Relaxed surfaces of MgBeBN (P-3m1)

Miller indices refer to the conventional cell with roughly a = 3.0 Å, c = 8.4 Å. A slab's termination, or an adsorbate's site, needn't be the most stable one. Unless it was free, the lattice is the bulk crystal's, which may come from another functional.

A (01-12) slab (10 B, 10 Be, 10 Mg and 10 N atoms), relaxed in r2SCAN:
40
Lattice="2.9969 0 0 0 10.0444 0 0 0 24.6141" pbc="T T F"
Be 1.498 4.794 7.458
Mg 1.498 7.264 7.637
B 0 9.253 7.603
N 0 5.593 7.684
Mg 0 1.642 7.99
B 1.498 9.663 8.003
N 1.498 3.279 8.149
Be 0 4.038 8.654
Be 0 6.072 9.423
B 1.498 0.488 9.702
N 1.498 6.914 9.892
Mg 0 8.551 9.904
Mg 1.498 2.867 10.313
N 0 4.561 10.335
B 0 0.903 10.373
Be 1.498 5.386 10.819
Be 1.498 7.376 11.612
B 0 1.788 11.949
N 0 8.21 12.096
Mg 1.498 9.888 12.091
Mg 0 4.18 12.523
N 1.498 5.858 12.518
B 1.498 2.236 12.665
Be 0 6.692 13.002
Be 0 8.682 13.795
B 1.498 3.121 14.241
Mg 0 1.157 14.301
N 1.498 9.507 14.279
Mg 1.498 5.517 14.711
N 0 7.154 14.722
B 0 3.536 14.912
Be 1.498 7.996 15.191
Be 1.498 10.03 15.961
N 0 0.745 16.465
Mg 1.498 2.381 16.624
B 0 4.405 16.611
N 1.498 8.475 16.93
B 1.498 4.815 17.011
Mg 0 6.804 16.977
Be 0 9.274 17.156

A (0001) slab (4 B, 4 Be, 4 Mg and 4 N atoms), relaxed in r2SCAN:
16
Lattice="2.9969 0 0 -1.4984 2.5954 0 0 0 30.2302" pbc="T T F"
Be 0 1.73 7.235
N 1.498 0.865 7.563
Mg 0 0 9.048
B 1.498 0.865 10.824
B 0 1.73 10.8
Mg 0 0 12.569
N 0 1.73 13.998
Be 1.498 0.865 14.471
Be 0 1.73 15.759
N 1.498 0.865 16.232
Mg 0 0 17.661
B 1.498 0.865 19.431
B 0 1.73 19.406
Mg 0 0 21.182
N 0 1.73 22.667
Be 1.498 0.865 22.996

A (01-11) slab (10 B, 10 Be, 10 Mg and 10 N atoms), relaxed in r2SCAN with the first 14 atoms held:
40
Lattice="2.9969 0 0 -1.4984 8.9823 0 0 0 26.512" pbc="T T F"
B 0 0.989 11.076
B 1.498 1.261 11.898
Be 1.498 6.483 12.129
Mg 0 3.178 12.223
N 1.498 4.797 12.638
N 0 7.185 12.821
Mg 1.498 8.804 13.236
Be 0 5.499 13.33
B 1.498 1.739 13.561
B 0 2.011 14.383
Be 0 7.233 14.614
Mg 1.498 3.928 14.708
N 0 5.547 15.123
N 1.498 7.935 15.306
Mg 0 1.769 7.268
Be 1.498 5.007 7.465
N 1.498 3.374 7.778
N 0 5.727 7.868
Mg 1.498 7.406 8.075
Be 0 3.988 8.434
B 1.498 0.3 8.599
B 0 0.514 9.345
Be 0 5.782 9.664
Mg 1.498 2.459 9.751
N 0 4.065 10.2
N 1.498 6.451 10.353
Mg 0 8.032 10.713
Be 1.498 4.767 10.862
Mg 1.498 0.549 15.725
Be 1.498 6.206 15.789
B 0 2.474 16.114
B 1.498 2.689 16.919
Be 1.498 7.952 17.022
Mg 0 4.673 17.364
N 1.498 6.277 17.573
N 0 8.593 17.718
Be 0 6.976 18.019
Mg 0 1.007 18.299
B 1.498 3.039 18.76
B 0 3.131 19.179

A (01-13) slab (12 B, 12 Be, 12 Mg and 12 N atoms), relaxed in r2SCAN with the first 19 atoms held:
48
Lattice="2.9969 0 0 -1.4984 11.6004 0 0 0 25.9673" pbc="T T F"
Be 1.498 7.729 11.008
Mg 1.498 10.301 11.014
B 0 1.17 11.112
N 0 8.66 11.332
N 1.498 6.424 12.19
B 0 2.314 12.41
Mg 0 4.784 12.508
Be 0 7.355 12.514
Mg 1.498 0.442 12.938
Be 0 9.471 12.932
B 1.498 2.912 13.036
N 1.498 10.402 13.256
N 0 8.166 14.113
B 1.498 4.056 14.334
Mg 1.498 6.526 14.432
Be 1.498 9.097 14.438
Mg 0 2.184 14.861
Be 1.498 11.213 14.856
B 0 4.654 14.96
Mg 1.498 6.774 7.161
Be 1.498 4.347 7.453
N 0 5.174 7.529
N 1.498 3.02 8.441
Mg 0 1.421 8.59
B 1.498 10.584 8.643
Be 0 3.889 8.78
Mg 0 8.614 9.012
B 0 11.06 9.008
Be 0 6.033 9.139
N 1.498 6.933 9.417
N 0 4.719 10.322
B 1.498 0.608 10.483
Mg 1.498 3.059 10.624
Be 1.498 5.63 10.631
N 1.498 0.518 15.145
N 1.498 9.892 16.017
B 0 5.806 16.343
Mg 0 8.241 16.33
Be 0 10.802 16.322
Be 1.498 1.36 16.701
Mg 1.498 3.877 16.882
B 1.498 6.349 16.941
N 0 2.2 17.04
N 1.498 0.006 17.933
Be 0 0.842 18.013
Mg 1.498 9.969 18.238
B 1.498 7.529 18.46
B 0 7.931 18.682
